Relaxed surfaces of Ni8ZnGe5Ga2Cu3 (Amm2)

Miller indices refer to the conventional cell with roughly a = 5.0 Å, b = 7.6 Å, c = 13.1 Å. A slab's termination, or an adsorbate's site, needn't be the most stable one. Unless it was free, the lattice is the bulk crystal's, which may come from another functional.

A (001) slab (6 Cu, 4 Ga, 10 Ge, 16 Ni and 2 Zn atoms), relaxed in r2SCAN with the first 19 atoms held:
38
Lattice="4.975 0 0 0 7.5878 0 0 0 25.9669" pbc="T T F"
Ga 0 1.907 6.042
Ga 0 5.68 6.042
Ni 1.282 3.794 6.552
Ni 3.693 3.794 6.552
Ni 1.236 0 6.688
Ni 3.739 0 6.688
Ge 2.488 1.824 7.458
Ge 2.488 5.764 7.458
Ge 0 0 8.641
Zn 0 3.794 8.56
Cu 2.488 3.794 8.757
Ni 1.255 1.847 9.782
Ni 3.72 1.847 9.782
Ni 1.255 5.741 9.782
Ni 3.72 5.741 9.782
Cu 0 0 10.934
Ge 2.488 0 10.861
Cu 0 3.794 10.904
Ge 2.488 3.794 11.078
Ga 0 1.893 12.388
Ga 0 5.695 12.388
Ni 1.301 0 13.054
Ni 3.674 0 13.054
Ni 1.256 3.794 13.162
Ni 3.719 3.794 13.162
Ge 2.488 2.011 14.14
Ge 2.488 5.577 14.14
Zn 0 0 15.117
Ge 0 3.794 15.192
Cu 2.488 0 15.278
Ni 1.247 1.92 16.375
Ni 3.728 1.92 16.375
Ni 1.247 5.668 16.375
Ni 3.728 5.668 16.375
Ge 2.488 3.794 17.213
Cu 0 0 17.536
Cu 0 3.794 17.545
Ge 2.488 0 17.644

A (001) slab (6 Cu, 4 Ga, 10 Ge, 16 Ni and 2 Zn atoms), relaxed in r2SCAN with the first 19 atoms held:
38
Lattice="4.975 0 0 0 7.5878 0 0 0 25.9669" pbc="T T F"
Ge 2.488 0 5.827
Cu 0 0 5.938
Cu 0 3.794 5.927
Ge 2.488 3.794 6.268
Ni 1.247 1.92 7.102
Ni 3.728 1.92 7.102
Ni 1.247 5.668 7.102
Ni 3.728 5.668 7.102
Cu 2.488 0 8.19
Ge 0 3.794 8.278
Zn 0 0 8.353
Ge 2.488 2.002 9.356
Ge 2.488 5.586 9.356
Ni 1.256 3.794 10.304
Ni 3.719 3.794 10.304
Ni 1.308 0 10.41
Ni 3.667 0 10.41
Ga 0 1.891 11.078
Ga 0 5.697 11.078
Ge 2.488 3.794 12.398
Cu 0 0 12.515
Ge 2.488 0 12.62
Cu 0 3.794 12.554
Ni 1.252 1.834 13.747
Ni 3.723 1.834 13.747
Ni 1.252 5.754 13.747
Ni 3.723 5.754 13.747
Cu 2.488 3.794 14.72
Ge 0 0 14.835
Zn 0 3.794 14.911
Ge 2.488 1.827 16.035
Ge 2.488 5.761 16.035
Ni 1.236 0 16.794
Ni 3.739 0 16.794
Ni 1.281 3.794 16.926
Ni 3.694 3.794 16.926
Ga 0 1.908 17.437
Ga 0 5.68 17.437

A (001) slab with H added as an adsorbate (12 Cu, 8 Ga, 20 Ge, 1 H, 32 Ni and 4 Zn atoms), relaxed in r2SCAN with the first 38 atoms held:
77
Lattice="4.975 7.5878 0 -4.975 7.5878 0 0 0 25.9669" pbc="T T F"
Ge -2.488 7.588 5.827
Ge 2.488 7.588 5.827
Cu 0 0 5.938
Cu 0 3.794 5.927
Cu 0 7.588 5.938
Cu 0 11.382 5.927
Ge -2.488 3.794 6.268
Ge 2.488 3.794 6.268
Ni -1.247 1.92 7.102
Ni 1.247 1.92 7.102
Ni -1.247 5.668 7.102
Ni 1.247 5.668 7.102
Ni -1.247 9.508 7.102
Ni 1.247 9.508 7.102
Ni -1.247 13.255 7.102
Ni 1.247 13.255 7.102
Cu -2.488 7.588 8.19
Cu 2.488 7.588 8.19
Ge 0 3.794 8.278
Ge 0 11.382 8.278
Zn 0 0 8.353
Zn 0 7.588 8.353
Ge -2.488 5.586 9.356
Ge 2.488 5.586 9.356
Ge -2.488 9.589 9.356
Ge 2.488 9.589 9.356
Ni -1.256 3.794 10.304
Ni 1.256 3.794 10.304
Ni -1.256 11.382 10.304
Ni 1.256 11.382 10.304
Ni -3.667 7.588 10.41
Ni -1.308 7.588 10.41
Ni 1.308 7.588 10.41
Ni 3.667 7.588 10.41
Ga 0 1.891 11.078
Ga 0 5.697 11.078
Ga 0 9.479 11.078
Ga 0 13.285 11.078
Ge -2.488 3.794 12.398
Ge 2.488 3.794 12.399
Cu 0 0 12.511
Cu 0 7.588 12.511
Cu -0.005 3.794 12.565
Ge -2.488 7.583 12.619
Ge 2.488 7.592 12.619
Cu 0.005 11.382 12.565
Ni 1.254 5.744 13.718
Ni 3.721 5.744 13.718
Ni -3.722 5.752 13.745
Ni -1.253 5.752 13.745
Ni -3.721 9.432 13.718
Ni -1.254 9.432 13.718
Ni 1.253 9.423 13.745
Ni 3.722 9.423 13.745
Cu -2.488 3.794 14.714
Cu 2.488 3.794 14.732
Ge 0 0 14.823
Ge 0 7.588 14.823
Zn 0.021 3.794 14.933
Zn -0.021 11.382 14.933
Ge -2.488 5.759 16.032
Ge 2.488 5.789 15.974
Ge -2.488 9.387 15.974
Ge 2.488 9.416 16.032
Ni -3.738 7.587 16.78
Ni -1.237 7.587 16.78
Ni 1.237 7.588 16.78
Ni 3.738 7.588 16.78
Ni -1.28 3.794 16.918
Ni 1.28 11.382 16.918
Ni 1.297 3.794 17.018
Ni -1.297 11.382 17.018
Ga 0.003 1.907 17.438
Ga 0.003 5.681 17.438
Ga -0.003 9.495 17.438
Ga -0.003 13.269 17.438
H 2.488 3.794 18.102

A (001) slab with H added as an adsorbate (12 Cu, 8 Ga, 20 Ge, 1 H, 32 Ni and 4 Zn atoms), relaxed in r2SCAN with the first 38 atoms held:
77
Lattice="4.975 7.5878 0 -4.975 7.5878 0 0 0 25.9669" pbc="T T F"
Ga 0 1.907 6.042
Ga 0 5.68 6.042
Ga 0 9.495 6.042
Ga 0 13.268 6.042
Ni -1.282 3.794 6.552
Ni 1.282 3.794 6.552
Ni -1.282 11.382 6.552
Ni 1.282 11.382 6.552
Ni -3.739 7.588 6.688
Ni -1.236 7.588 6.688
Ni 1.236 7.588 6.688
Ni 3.739 7.588 6.688
Ge -2.488 5.764 7.458
Ge 2.488 5.764 7.458
Ge -2.488 9.412 7.458
Ge 2.488 9.412 7.458
Ge 0 0 8.641
Zn 0 3.794 8.56
Ge 0 7.588 8.641
Zn 0 11.382 8.56
Cu -2.488 3.794 8.757
Cu 2.488 3.794 8.757
Ni -3.72 5.741 9.782
Ni -1.255 5.741 9.782
Ni 1.255 5.741 9.782
Ni 3.72 5.741 9.782
Ni -3.72 9.435 9.782
Ni -1.255 9.435 9.782
Ni 1.255 9.435 9.782
Ni 3.72 9.435 9.782
Cu 0 0 10.934
Cu 0 3.794 10.904
Ge -2.488 7.588 10.861
Cu 0 7.588 10.934
Ge 2.488 7.588 10.861
Cu 0 11.382 10.904
Ge -2.488 3.794 11.078
Ge 2.488 3.794 11.078
Ga 0 1.897 12.385
Ga 0 5.694 12.391
Ga 0 9.479 12.386
Ga 0 13.283 12.394
Ni -3.675 7.589 13.055
Ni -1.3 7.588 13.059
Ni 1.3 7.588 13.059
Ni 3.675 7.589 13.055
Ni -1.257 3.796 13.168
Ni 1.257 3.796 13.168
Ni -1.26 11.378 13.155
Ni 1.26 11.378 13.155
Ge -2.492 5.585 14.125
Ge 2.492 5.585 14.125
Ge -2.49 9.585 14.124
Ge 2.49 9.585 14.124
Zn 0 0.018 15.11
Zn 0 7.584 15.119
Ge 0 3.803 15.189
Ge 0 11.364 15.161
Cu -2.494 7.58 15.284
Cu 2.494 7.58 15.284
Ni -1.245 1.916 16.371
Ni 1.245 1.916 16.371
Ni -3.716 5.679 16.443
Ni -1.25 5.672 16.382
Ni 1.25 5.672 16.382
Ni 3.716 5.679 16.443
Ni -1.246 9.519 16.366
Ni 1.246 9.519 16.366
Ge -2.462 3.777 17.193
Ge 2.462 3.777 17.193
Cu 0 0.055 17.546
Cu 0 3.798 17.543
Cu 0 7.603 17.537
Cu 0 11.351 17.528
H 0 13.325 17.549
Ge -2.463 7.659 17.645
Ge 2.463 7.659 17.645

A (001) slab with CH3 added as an adsorbate (1 C, 12 Cu, 8 Ga, 20 Ge, 3 H, 32 Ni and 4 Zn atoms), relaxed in r2SCAN with the first 38 atoms held:
80
Lattice="4.975 7.5878 0 -4.975 7.5878 0 0 0 25.9669" pbc="T T F"
Ge -2.488 7.588 5.827
Ge 2.488 7.588 5.827
Cu 0 0 5.938
Cu 0 3.794 5.927
Cu 0 7.588 5.938
Cu 0 11.382 5.927
Ge -2.488 3.794 6.268
Ge 2.488 3.794 6.268
Ni -1.247 1.92 7.102
Ni 1.247 1.92 7.102
Ni -1.247 5.668 7.102
Ni 1.247 5.668 7.102
Ni -1.247 9.508 7.102
Ni 1.247 9.508 7.102
Ni -1.247 13.255 7.102
Ni 1.247 13.255 7.102
Cu -2.488 7.588 8.19
Cu 2.488 7.588 8.19
Ge 0 3.794 8.278
Ge 0 11.382 8.278
Zn 0 0 8.353
Zn 0 7.588 8.353
Ge -2.488 5.586 9.356
Ge 2.488 5.586 9.356
Ge -2.488 9.589 9.356
Ge 2.488 9.589 9.356
Ni -1.256 3.794 10.304
Ni 1.256 3.794 10.304
Ni -1.256 11.382 10.304
Ni 1.256 11.382 10.304
Ni -3.667 7.588 10.41
Ni -1.308 7.588 10.41
Ni 1.308 7.588 10.41
Ni 3.667 7.588 10.41
Ga 0 1.891 11.078
Ga 0 5.697 11.078
Ga 0 9.479 11.078
Ga 0 13.285 11.078
Ge -2.486 3.794 12.395
Ge 2.486 3.794 12.407
Cu 0.001 0.002 12.507
Cu 0.001 7.586 12.507
Cu 0 3.794 12.568
Ge -2.491 7.579 12.621
Ge 2.484 7.597 12.621
Cu 0.005 11.382 12.575
Ni -1.257 5.743 13.727
Ni 1.254 5.743 13.72
Ni 3.714 5.737 13.704
Ni -3.728 5.751 13.746
Ni -3.721 9.433 13.72
Ni -1.261 9.438 13.704
Ni 1.247 9.425 13.746
Ni 3.718 9.432 13.727
Cu 2.479 11.382 14.71
Cu 2.479 3.794 14.75
Ge -0.015 7.592 14.811
Ge 4.96 7.584 14.811
Zn 0.029 3.794 14.946
Zn -0.045 11.382 14.96
Ge -2.489 5.769 16.016
Ge 2.501 5.766 15.993
Ge -2.474 9.41 15.993
Ge 2.486 9.407 16.016
Ni -3.731 7.612 16.754
Ni -1.24 7.601 16.771
Ni 1.244 7.564 16.754
Ni 3.735 7.575 16.771
Ni -1.291 3.794 16.908
Ni 1.291 11.382 16.915
Ni 1.313 3.794 17.094
Ni -1.292 11.382 17.103
Ga -0.025 1.904 17.387
Ga -0.025 5.684 17.387
Ga 0.046 9.474 17.392
Ga 0.046 13.289 17.392
C 2.363 3.794 18.825
H -1.506 11.382 18.989
H 2.017 4.686 19.346
H -2.958 10.489 19.346

A (001) slab with CH3 added as an adsorbate (1 C, 12 Cu, 8 Ga, 20 Ge, 3 H, 32 Ni and 4 Zn atoms), relaxed in r2SCAN with the first 38 atoms held:
80
Lattice="4.975 7.5878 0 -4.975 7.5878 0 0 0 25.9669" pbc="T T F"
Ga 0 1.907 6.042
Ga 0 5.68 6.042
Ga 0 9.495 6.042
Ga 0 13.268 6.042
Ni -1.282 3.794 6.552
Ni 1.282 3.794 6.552
Ni -1.282 11.382 6.552
Ni 1.282 11.382 6.552
Ni -3.739 7.588 6.688
Ni -1.236 7.588 6.688
Ni 1.236 7.588 6.688
Ni 3.739 7.588 6.688
Ge -2.488 5.764 7.458
Ge 2.488 5.764 7.458
Ge -2.488 9.412 7.458
Ge 2.488 9.412 7.458
Ge 0 0 8.641
Zn 0 3.794 8.56
Ge 0 7.588 8.641
Zn 0 11.382 8.56
Cu -2.488 3.794 8.757
Cu 2.488 3.794 8.757
Ni -3.72 5.741 9.782
Ni -1.255 5.741 9.782
Ni 1.255 5.741 9.782
Ni 3.72 5.741 9.782
Ni -3.72 9.435 9.782
Ni -1.255 9.435 9.782
Ni 1.255 9.435 9.782
Ni 3.72 9.435 9.782
Cu 0 0 10.934
Cu 0 3.794 10.904
Ge -2.488 7.588 10.861
Cu 0 7.588 10.934
Ge 2.488 7.588 10.861
Cu 0 11.382 10.904
Ge -2.488 3.794 11.078
Ge 2.488 3.794 11.078
Ga 0.006 1.895 12.387
Ga 0.006 5.692 12.387
Ga -0.005 9.484 12.388
Ga -0.005 13.28 12.388
Ni -1.258 3.794 13.149
Ni -3.676 7.585 13.051
Ni -1.298 7.586 13.052
Ni 1.299 7.59 13.051
Ni 3.677 7.59 13.052
Ni 1.259 3.794 13.184
Ni -1.259 11.382 13.184
Ni 1.257 11.382 13.157
Ge -2.486 5.585 14.121
Ge 2.486 5.585 14.139
Ge -2.489 9.591 14.139
Ge 2.489 9.59 14.121
Zn 0.002 0.005 15.12
Zn 0.002 7.583 15.12
Ge -0.025 3.794 15.181
Ge 0.015 11.382 15.188
Cu -2.488 7.59 15.268
Cu 2.487 7.585 15.268
Ni -1.249 1.907 16.366
Ni 1.254 1.947 16.403
Ni 1.254 5.641 16.403
Ni -3.723 5.677 16.359
Ni -1.249 5.681 16.366
Ni -1.247 9.534 16.389
Ni 1.252 9.499 16.359
Ni -1.247 13.23 16.389
Ge -2.481 3.794 17.193
Ge -2.48 11.382 17.435
Cu -0.048 3.794 17.51
Cu -4.972 7.584 17.533
Cu 0.004 7.591 17.533
Cu 0.065 11.382 17.518
Ge 2.491 7.504 17.618
Ge -2.484 7.672 17.618
C -2.338 11.382 19.437
H 2.154 4.69 19.827
H -2.821 10.486 19.827
H -1.294 11.382 19.76

A (011) slab (12 Cu, 8 Ga, 20 Ge, 32 Ni and 4 Zn atoms), relaxed in r2SCAN with the first 34 atoms held:
76
Lattice="7.5859 0 0 0 9.9501 0 0 0 27.2813" pbc="T T F"
Cu 7.572 0 11.25
Ge 3.899 2.488 11.302
Ge 7.422 2.488 11.337
Cu 7.572 4.975 11.25
Ge 3.899 7.463 11.302
Ge 7.422 7.463 11.337
Ni 1.932 1.255 12.375
Ni 5.616 1.256 12.38
Ni 1.932 3.72 12.375
Ni 5.616 3.719 12.38
Ni 1.932 6.23 12.375
Ni 5.616 6.231 12.38
Ni 1.932 8.695 12.375
Ni 5.616 8.694 12.38
Ge 3.881 0 13.382
Ge 3.881 4.975 13.382
Ga 7.238 0 13.641
Ga 7.238 4.975 13.641
Ge 5.692 2.488 14.406
Ge 5.692 7.463 14.406
Ge 1.921 2.488 14.514
Ge 1.921 7.463 14.514
Cu 1.858 0 14.551
Cu 1.858 4.975 14.551
Ni 0.02 1.308 15.612
Ni 3.779 1.255 15.574
Ni 0.02 3.667 15.612
Ni 3.779 3.72 15.574
Ni 3.779 6.23 15.574
Ni 0.02 6.283 15.612
Ni 0.02 8.642 15.612
Ni 3.779 8.695 15.574
Zn 5.844 0 16.63
Zn 5.844 4.975 16.63
Ga 1.816 0 7.819
Ge 1.827 2.746 7.811
Ge 1.827 7.204 7.811
Cu 5.755 0 7.997
Cu 5.732 4.975 8.005
Ge 5.737 2.476 8.278
Ge 5.737 7.474 8.278
Ni 3.738 1.263 8.842
Ni 3.738 8.687 8.842
Ni 3.805 3.674 8.95
Ni 3.805 6.276 8.95
Ni 0.05 1.241 9.034
Ni 0.05 8.709 9.034
Ni 7.569 3.714 9.08
Ni 7.569 6.236 9.08
Zn 2.047 4.975 9.989
Cu 1.892 2.474 10.184
Cu 1.892 7.476 10.184
Zn 2.24 0 10.323
Ga 5.251 0 10.32
Ga 5.27 4.975 10.341
Cu 5.516 2.508 16.79
Cu 5.516 7.442 16.79
Ga 1.747 0 16.869
Ga 1.559 4.975 16.927
Cu 3.787 4.975 17.66
Ge 0.157 2.57 17.876
Ge 0.157 7.38 17.876
Cu 3.878 0 18.109
Ni 5.943 1.235 18.819
Ge 3.871 2.369 18.781
Ge 3.871 7.581 18.781
Ni 5.943 8.715 18.819
Ni 1.828 1.263 18.852
Ni 5.758 3.762 18.927
Ni 5.758 6.188 18.927
Ni 1.828 8.687 18.852
Ni 1.973 3.754 18.991
Ni 1.973 6.196 18.991
Ge 0.058 4.975 19.508
Ge 0.09 0 19.67
Ga 3.882 4.975 20.015

A (011) slab (12 Cu, 8 Ga, 20 Ge, 32 Ni and 4 Zn atoms), relaxed in r2SCAN with the first 39 atoms held:
76
Lattice="7.5859 0 0 0 9.9501 0 0 0 27.2813" pbc="T T F"
Ga 1.816 0 6.569
Ge 1.827 2.746 6.561
Ge 1.827 7.204 6.561
Cu 5.755 0 6.747
Cu 5.732 4.975 6.755
Ge 5.737 2.476 7.028
Ge 5.737 7.474 7.028
Ni 3.738 1.263 7.592
Ni 3.738 8.687 7.592
Ni 3.805 3.674 7.7
Ni 3.805 6.276 7.7
Ni 0.05 1.241 7.784
Ni 7.569 3.714 7.83
Ni 7.569 6.236 7.83
Ni 0.05 8.709 7.784
Zn 2.047 4.975 8.739
Cu 1.892 2.474 8.934
Cu 1.892 7.476 8.934
Zn 2.24 0 9.073
Ga 5.251 0 9.07
Ga 5.27 4.975 9.091
Cu 7.572 0 10
Cu 7.572 4.975 10
Ge 3.899 2.488 10.052
Ge 7.422 2.488 10.087
Ge 3.899 7.463 10.052
Ge 7.422 7.463 10.087
Ni 1.932 1.255 11.125
Ni 5.616 1.256 11.13
Ni 1.932 3.72 11.125
Ni 5.616 3.719 11.13
Ni 1.932 6.23 11.125
Ni 5.616 6.231 11.13
Ni 1.932 8.695 11.125
Ni 5.616 8.694 11.13
Ge 3.881 0 12.132
Ge 3.881 4.975 12.132
Ga 7.238 0 12.391
Ga 7.238 4.975 12.391
Ge 5.746 2.438 13.194
Ge 5.746 7.513 13.194
Cu 1.82 0 13.269
Ge 1.913 2.476 13.268
Cu 1.841 4.975 13.312
Ge 1.913 7.475 13.268
Ni 3.824 3.708 14.131
Ni 3.824 6.242 14.131
Ni 3.78 1.236 14.234
Ni 3.78 8.714 14.234
Ni 0.041 3.634 14.362
Ni 0.041 6.316 14.362
Ni 0.05 1.284 14.474
Ni 0.05 8.666 14.474
Zn 5.87 4.975 15.237
Zn 5.721 0 15.304
Cu 5.449 2.527 15.548
Cu 5.449 7.423 15.548
Ga 1.856 0 15.611
Ga 1.531 4.975 15.69
Cu 3.808 4.975 16.27
Ge 0.172 2.588 16.621
Ge 0.172 7.362 16.621
Cu 3.899 0 16.975
Ni 5.975 1.235 17.524
Ni 5.975 8.715 17.524
Ni 1.844 1.272 17.601
Ge 3.901 2.368 17.618
Ni 5.791 3.771 17.629
Ni 5.791 6.179 17.629
Ge 3.901 7.582 17.618
Ni 1.844 8.678 17.601
Ni 2.004 3.757 17.73
Ni 2.004 6.193 17.73
Ge 0.084 4.975 18.268
Ge 0.106 0 18.391
Ga 3.918 4.975 18.66

A (011) slab (12 Cu, 8 Ga, 20 Ge, 32 Ni and 4 Zn atoms), relaxed in r2SCAN with the first 39 atoms held:
76
Lattice="7.5859 0 0 0 9.9501 0 0 0 27.2813" pbc="T T F"
Ga 3.882 4.975 6.016
Ge 0.09 0 6.361
Ge 0.058 4.975 6.523
Ni 1.973 3.754 7.041
Ni 1.973 6.196 7.041
Ni 5.758 3.762 7.104
Ni 5.758 6.188 7.104
Ni 5.943 1.235 7.212
Ni 1.828 1.263 7.18
Ni 1.828 8.687 7.18
Ni 5.943 8.715 7.212
Ge 3.871 2.369 7.25
Ge 3.871 7.581 7.25
Cu 3.878 0 7.923
Ge 0.157 2.57 8.156
Ge 0.157 7.38 8.156
Cu 3.787 4.975 8.371
Ga 1.559 4.975 9.105
Ga 1.747 0 9.162
Cu 5.516 2.508 9.241
Cu 5.516 7.442 9.241
Zn 5.844 0 9.401
Zn 5.844 4.975 9.401
Ni 0.02 1.308 10.419
Ni 0.02 3.667 10.419
Ni 0.02 6.283 10.419
Ni 0.02 8.642 10.419
Ni 3.779 1.255 10.458
Ni 3.779 3.72 10.458
Ni 3.779 6.23 10.458
Ni 3.779 8.695 10.458
Cu 1.858 0 11.481
Ge 1.921 2.488 11.517
Cu 1.858 4.975 11.481
Ge 1.921 7.463 11.517
Ge 5.692 2.488 11.625
Ge 5.692 7.463 11.625
Ga 7.238 0 12.391
Ga 7.238 4.975 12.391
Ge 3.9 0 12.61
Ge 3.887 4.975 12.645
Ni 1.919 1.265 13.603
Ni 1.919 8.685 13.603
Ni 5.605 1.252 13.661
Ni 1.948 3.731 13.656
Ni 5.614 3.721 13.656
Ni 1.948 6.219 13.656
Ni 5.614 6.229 13.656
Ni 5.605 8.698 13.661
Ge 7.43 2.483 14.718
Ge 7.43 7.467 14.718
Cu 7.536 0 14.802
Ge 3.944 2.506 14.805
Cu 7.572 4.975 14.767
Ge 3.944 7.444 14.805
Zn 2.237 0 15.668
Ga 5.225 0 15.71
Ga 5.29 4.975 15.706
Cu 1.899 2.467 15.834
Cu 1.899 7.483 15.834
Zn 2.047 4.975 16.036
Ni 7.57 3.717 16.948
Ni 7.57 6.233 16.948
Ni 0.054 1.246 17.008
Ni 0.054 8.704 17.008
Ni 3.807 3.679 17.095
Ni 3.807 6.271 17.095
Ni 3.736 1.265 17.185
Ni 3.736 8.685 17.185
Ge 5.738 2.477 17.772
Ge 5.738 7.473 17.772
Cu 5.756 0 18.029
Cu 5.739 4.975 18.043
Ga 1.823 0 18.192
Ge 1.826 2.749 18.213
Ge 1.826 7.201 18.213

A (011) slab with H added as an adsorbate (12 Cu, 8 Ga, 20 Ge, 1 H, 32 Ni and 4 Zn atoms), relaxed in r2SCAN with the first 39 atoms held:
77
Lattice="7.5859 0 0 0 9.9501 0 0 0 27.2813" pbc="T T F"
Ga 3.882 4.975 6.016
Ge 0.09 0 6.361
Ge 0.058 4.975 6.523
Ni 1.973 3.754 7.041
Ni 1.973 6.196 7.041
Ni 5.758 3.762 7.104
Ni 5.758 6.188 7.104
Ni 5.943 1.235 7.212
Ni 1.828 1.263 7.18
Ni 1.828 8.687 7.18
Ni 5.943 8.715 7.212
Ge 3.871 2.369 7.25
Ge 3.871 7.581 7.25
Cu 3.878 0 7.923
Ge 0.157 2.57 8.156
Ge 0.157 7.38 8.156
Cu 3.787 4.975 8.371
Ga 1.559 4.975 9.105
Ga 1.747 0 9.162
Cu 5.516 2.508 9.241
Cu 5.516 7.442 9.241
Zn 5.844 0 9.401
Zn 5.844 4.975 9.401
Ni 0.02 1.308 10.419
Ni 0.02 3.667 10.419
Ni 0.02 6.283 10.419
Ni 0.02 8.642 10.419
Ni 3.779 1.255 10.458
Ni 3.779 3.72 10.458
Ni 3.779 6.23 10.458
Ni 3.779 8.695 10.458
Cu 1.858 0 11.481
Ge 1.921 2.488 11.517
Cu 1.858 4.975 11.481
Ge 1.921 7.463 11.517
Ge 5.692 2.488 11.625
Ge 5.692 7.463 11.625
Ga 7.238 0 12.391
Ga 7.238 4.975 12.391
Ge 3.903 0 12.611
Ge 3.888 4.975 12.631
Ni 1.921 1.269 13.61
Ni 5.615 3.721 13.647
Ni 5.615 6.229 13.647
Ni 1.921 8.682 13.61
Ni 5.613 1.253 13.659
Ni 1.933 3.734 13.655
Ni 1.933 6.216 13.655
Ni 5.613 8.697 13.659
Ge 7.445 2.491 14.712
Ge 7.445 7.459 14.712
Cu 7.54 0 14.792
Ge 3.927 2.488 14.769
Cu 7.534 4.975 14.809
Ge 3.927 7.462 14.769
Ga 5.173 4.975 15.644
Zn 2.218 0 15.676
Ga 5.233 0 15.694
Cu 1.908 2.486 15.849
Cu 1.908 7.464 15.849
Zn 2.074 4.975 15.99
Ni 0.07 1.25 16.999
Ni 0.057 3.701 17.046
Ni 0.057 6.249 17.046
Ni 0.07 8.7 16.999
Ni 3.807 3.674 17.113
Ni 3.807 6.277 17.113
Ni 3.75 1.253 17.164
Ni 3.75 8.697 17.164
Ge 5.734 2.457 17.722
Ge 5.734 7.493 17.722
Cu 5.776 0 18.012
Cu 5.729 4.975 17.986
H 7.487 4.975 18.083
Ga 1.838 0 18.208
Ge 1.901 2.657 18.246
Ge 1.901 7.293 18.246

A (011) slab with H added as an adsorbate (12 Cu, 8 Ga, 20 Ge, 1 H, 32 Ni and 4 Zn atoms), relaxed in r2SCAN with the first 39 atoms held:
77
Lattice="7.5859 0 0 0 9.9501 0 0 0 27.2813" pbc="T T F"
Ga 3.882 4.975 6.016
Ge 0.09 0 6.361
Ge 0.058 4.975 6.523
Ni 1.973 3.754 7.041
Ni 1.973 6.196 7.041
Ni 5.758 3.762 7.104
Ni 5.758 6.188 7.104
Ni 5.943 1.235 7.212
Ni 1.828 1.263 7.18
Ni 1.828 8.687 7.18
Ni 5.943 8.715 7.212
Ge 3.871 2.369 7.25
Ge 3.871 7.581 7.25
Cu 3.878 0 7.923
Ge 0.157 2.57 8.156
Ge 0.157 7.38 8.156
Cu 3.787 4.975 8.371
Ga 1.559 4.975 9.105
Ga 1.747 0 9.162
Cu 5.516 2.508 9.241
Cu 5.516 7.442 9.241
Zn 5.844 0 9.401
Zn 5.844 4.975 9.401
Ni 0.02 1.308 10.419
Ni 0.02 3.667 10.419
Ni 0.02 6.283 10.419
Ni 0.02 8.642 10.419
Ni 3.779 1.255 10.458
Ni 3.779 3.72 10.458
Ni 3.779 6.23 10.458
Ni 3.779 8.695 10.458
Cu 1.858 0 11.481
Ge 1.921 2.488 11.517
Cu 1.858 4.975 11.481
Ge 1.921 7.463 11.517
Ge 5.692 2.488 11.625
Ge 5.692 7.463 11.625
Ga 7.238 0 12.391
Ga 7.238 4.975 12.391
Ge 3.895 0 12.622
Ge 3.889 4.975 12.641
Ni 1.912 1.272 13.611
Ni 1.912 8.678 13.611
Ni 5.608 1.254 13.662
Ni 1.955 3.731 13.655
Ni 5.616 3.723 13.654
Ni 1.955 6.219 13.655
Ni 5.616 6.227 13.654
Ni 5.608 8.696 13.662
Ge 7.447 2.484 14.703
Ge 7.447 7.466 14.703
Cu 7.534 0 14.787
Ge 3.935 2.51 14.792
Cu 7.572 4.975 14.763
Ge 3.935 7.44 14.792
Zn 2.228 0 15.668
Ga 5.229 0 15.704
Ga 5.29 4.975 15.704
Cu 1.91 2.49 15.855
Cu 1.91 7.46 15.855
Zn 2.047 4.975 16.013
Ni 0.054 1.241 16.982
Ni 7.561 3.716 16.95
Ni 7.561 6.234 16.95
Ni 0.054 8.709 16.982
Ni 3.741 1.273 17.165
Ni 3.781 3.694 17.187
Ni 3.781 6.256 17.187
Ni 3.741 8.677 17.165
Ge 5.75 2.461 17.756
Ge 5.75 7.489 17.756
Cu 5.761 0 18.021
Cu 5.747 4.975 18.059
Ga 1.825 0 18.188
Ge 1.779 2.696 18.242
H 3.903 4.975 18.22
Ge 1.779 7.254 18.242

A (011) slab with H added as an adsorbate (12 Cu, 8 Ga, 20 Ge, 1 H, 32 Ni and 4 Zn atoms), relaxed in r2SCAN with the first 39 atoms held:
77
Lattice="7.5859 0 0 0 9.9501 0 0 0 27.2813" pbc="T T F"
Ga 1.816 0 6.569
Ge 1.827 2.746 6.561
Ge 1.827 7.204 6.561
Cu 5.755 0 6.747
Cu 5.732 4.975 6.755
Ge 5.737 2.476 7.028
Ge 5.737 7.474 7.028
Ni 3.738 1.263 7.592
Ni 3.738 8.687 7.592
Ni 3.805 3.674 7.7
Ni 3.805 6.276 7.7
Ni 0.05 1.241 7.784
Ni 7.569 3.714 7.83
Ni 7.569 6.236 7.83
Ni 0.05 8.709 7.784
Zn 2.047 4.975 8.739
Cu 1.892 2.474 8.934
Cu 1.892 7.476 8.934
Zn 2.24 0 9.073
Ga 5.251 0 9.07
Ga 5.27 4.975 9.091
Cu 7.572 0 10
Cu 7.572 4.975 10
Ge 3.899 2.488 10.052
Ge 7.422 2.488 10.087
Ge 3.899 7.463 10.052
Ge 7.422 7.463 10.087
Ni 1.932 1.255 11.125
Ni 5.616 1.256 11.13
Ni 1.932 3.72 11.125
Ni 5.616 3.719 11.13
Ni 1.932 6.23 11.125
Ni 5.616 6.231 11.13
Ni 1.932 8.695 11.125
Ni 5.616 8.694 11.13
Ge 3.881 0 12.132
Ge 3.881 4.975 12.132
Ga 7.238 0 12.391
Ga 7.238 4.975 12.391
Ge 5.737 2.46 13.188
Ge 5.737 7.49 13.188
Cu 1.823 0 13.266
Ge 1.919 2.479 13.267
Cu 1.836 4.975 13.265
Ge 1.919 7.471 13.267
Ni 3.787 1.243 14.228
Ni 3.787 3.729 14.214
Ni 3.787 6.221 14.214
Ni 3.787 8.707 14.228
Ni 0.061 3.647 14.379
Ni 0.061 6.303 14.379
Ni 0.059 1.286 14.469
Ni 0.059 8.664 14.469
Zn 5.841 4.975 15.187
Zn 5.726 0 15.284
Cu 5.484 2.517 15.526
Cu 5.484 7.433 15.526
Ga 1.886 0 15.6
Ga 1.672 4.975 15.623
Cu 3.893 4.975 16.457
Ge 0.206 2.599 16.616
Ge 0.206 7.351 16.616
Cu 3.935 0 16.988
Ni 6.013 1.234 17.502
Ni 6.013 8.716 17.502
Ni 1.893 1.279 17.574
Ge 3.952 2.393 17.599
Ni 5.861 3.779 17.581
Ni 5.861 6.171 17.581
Ge 3.952 7.557 17.599
Ni 1.893 8.671 17.574
Ni 2.043 3.751 17.658
Ni 2.043 6.199 17.658
Ge 0.149 4.975 18.279
Ge 0.155 0 18.353
Ga 3.992 4.975 18.857
H 3.963 4.975 20.398
